Computed properties of MnHfCl6 (R-3)

MnHfCl6 was derived from MnHfF6 (R-3; itself a constructed crystal) by replacing F by Cl.

The geometry is from r2SCAN (500 eV cutoff) under symmetry constraints. Values from the hybrid HSE06 and PBEsol follow a separate relaxation.

Computing times, on virtual CPUs of a shared Intel Xeon server
Method | k-points | One run
r2SCAN | 5×5×5 | 2.2 min on 1 CPU
PBEsol | 5×5×5 | 81 s on 1 CPU
r2SCAN+rVV10 | 5×5×5 | 71 s on 1 CPU
HSE06 | 5×5×5 | 95 s on 6 CPUs
HISS | 5×5×5 | 2.2 min on 6 CPUs
PBEsol+DMFT (w2dynamics) | 8×8×8 | not given
One run is the wall time to compute the 8-atom cell from scratch, at fixed geometry with those k-points, plus any analysis of its bands, orbitals and charges, which differs between methods. DMFT's k-points and times are for primitive cells, which can have fewer atoms, and one run covers its bands and all the iterations of its loop.

The formation energy's elemental references include antiferromagnetic fcc Mn. Bulk MnHfCl6 was computed with parallel spins. At its relaxed geometry under PBEsol, the lower of two antiparallel starts ends within 15 meV per magnetic atom, so the true order is left open.

Band gap (eV): r2SCAN gives 3.09, HSE06 gives 4.52, PBEsol gives 1.91
Formation energy (eV/atom): r2SCAN gives −1.909, HSE06 gives −1.808, PBEsol gives −1.547
Spin moment per atom (μB): r2SCAN gives 0.62, HSE06 gives 0.62, PBEsol gives 0.62
Volume per atom (Å³): r2SCAN gives 24.36, HSE06 gives 25.34, PBEsol gives 23.55
Bulk modulus (GPa): PBEsol gives 22
Harmonic-mean electron mass (m_e): r2SCAN gives 1.264, HSE06 gives 1.069

In r2SCAN the valence edge is mainly Cl p and Mn d; the conduction edge is mainly Hf d and Mn d. Dynamical mean-field theory (PBEsol+DMFT in w2dynamics; U = 6.8 eV and J = 0.76 eV on Mn d; a static U of 4 eV on Cl p) describes the paramagnet at 600 K. Such results depend on U and J, and a gap is typically 0.6 eV off. The paramagnet is an insulator, whose states are 36% Mn d just below the gap and 0% just above. It has a gap of about 3.7 eV and unscreened d moments of up to 4.9 μB.

At 0 K, r2SCAN finds no imaginary vibration at the zone centre.

The crystal is trigonal (R-3). Its primitive cell in POSCAR format:
MnHfCl6
1.0
3.1383 1.8119 5.7128
-3.1383 1.8119 5.7128
0 -3.6238 5.7128
Cl Mn Hf
6 1 1
Direct
0.1028 0.4065 0.7438
0.8972 0.5935 0.2562
0.4065 0.7438 0.1028
0.5935 0.2562 0.8972
0.7438 0.1028 0.4065
0.2562 0.8972 0.5935
0 0 0
0.5 0.5 0.5

Hf has 6 Cl at 2.46 Å; Mn has 6 Cl at 2.53 Å.